Relaxed surfaces of NiRh2F9 (P321)

Miller indices refer to the conventional cell with roughly a = 4.9 Å, c = 7.1 Å. A slab's termination, or an adsorbate's site, needn't be the most stable one. Unless it was free, the lattice is the bulk crystal's, which may come from another functional.

A (01-11) slab (54 F, 6 Ni and 12 Rh atoms, net moment 18 μB), relaxed in r2SCAN with the first 30 atoms held:
72
Lattice="4.94 0 0 0 16.5236 0 0 0 25.4054" pbc="T T F"
F 4.322 4.756 10.83
F 1.852 13.018 10.83
F 1.852 1.89 10.915
F 3.204 7.454 10.873
F 4.322 10.151 10.915
F 0.734 15.716 10.873
F 1.55 5.593 12.211
F 0.868 8.233 12.159
F 4.02 13.855 12.211
F 3.338 16.494 12.159
F 4.008 2.714 12.278
F 1.538 10.976 12.278
Rh 2.47 1.652 12.718
Ni 0 4.431 12.703
Rh 2.47 7.21 12.687
Rh 0 9.913 12.718
Ni 2.47 12.693 12.703
Rh 0 15.472 12.687
F 4.008 6.147 13.127
F 1.538 14.409 13.127
F 0.868 0.629 13.246
F 1.55 3.269 13.194
F 3.338 8.891 13.246
F 4.02 11.531 13.194
F 3.204 1.408 14.533
F 1.852 6.972 14.49
F 0.734 9.669 14.533
F 4.322 15.234 14.49
F 4.322 4.105 14.575
F 1.852 12.367 14.575
F 0.458 5.034 7.209
F 2.933 13.146 7.163
F 1.836 7.844 7.295
F 0.891 1.008 8.554
F 3.95 3.197 8.604
F 3.241 5.889 8.565
F 4.036 8.672 8.555
F 0.85 12.004 8.57
F 1.59 14.828 8.56
Rh 2.422 13.065 8.939
Rh 4.877 4.905 8.974
Rh 2.445 7.642 9.023
F 3.283 11.337 9.008
Ni 2.405 2.14 9.121
Ni 4.919 10.312 9.106
Rh 4.925 15.854 9.051
F 3.32 0.414 9.19
F 1.511 3.88 9.336
F 4.032 14.091 9.447
F 0.815 6.618 9.518
F 1.597 9.317 9.486
F 0.815 2.244 15.887
F 1.597 16.068 15.919
F 4.032 11.294 15.958
F 1.511 4.982 16.069
F 3.32 8.447 16.215
Ni 2.405 6.721 16.285
Ni 4.919 15.073 16.299
Rh 2.445 1.22 16.382
Rh 4.877 3.956 16.431
Rh 4.925 9.531 16.355
F 3.283 14.048 16.397
Rh 2.422 12.32 16.466
F 3.241 2.973 16.84
F 3.95 5.664 16.802
F 1.59 10.557 16.845
F 0.85 13.381 16.835
F 4.036 0.189 16.851
F 0.891 7.853 16.851
F 1.836 1.018 18.11
F 0.458 3.827 18.196
F 2.933 12.239 18.243
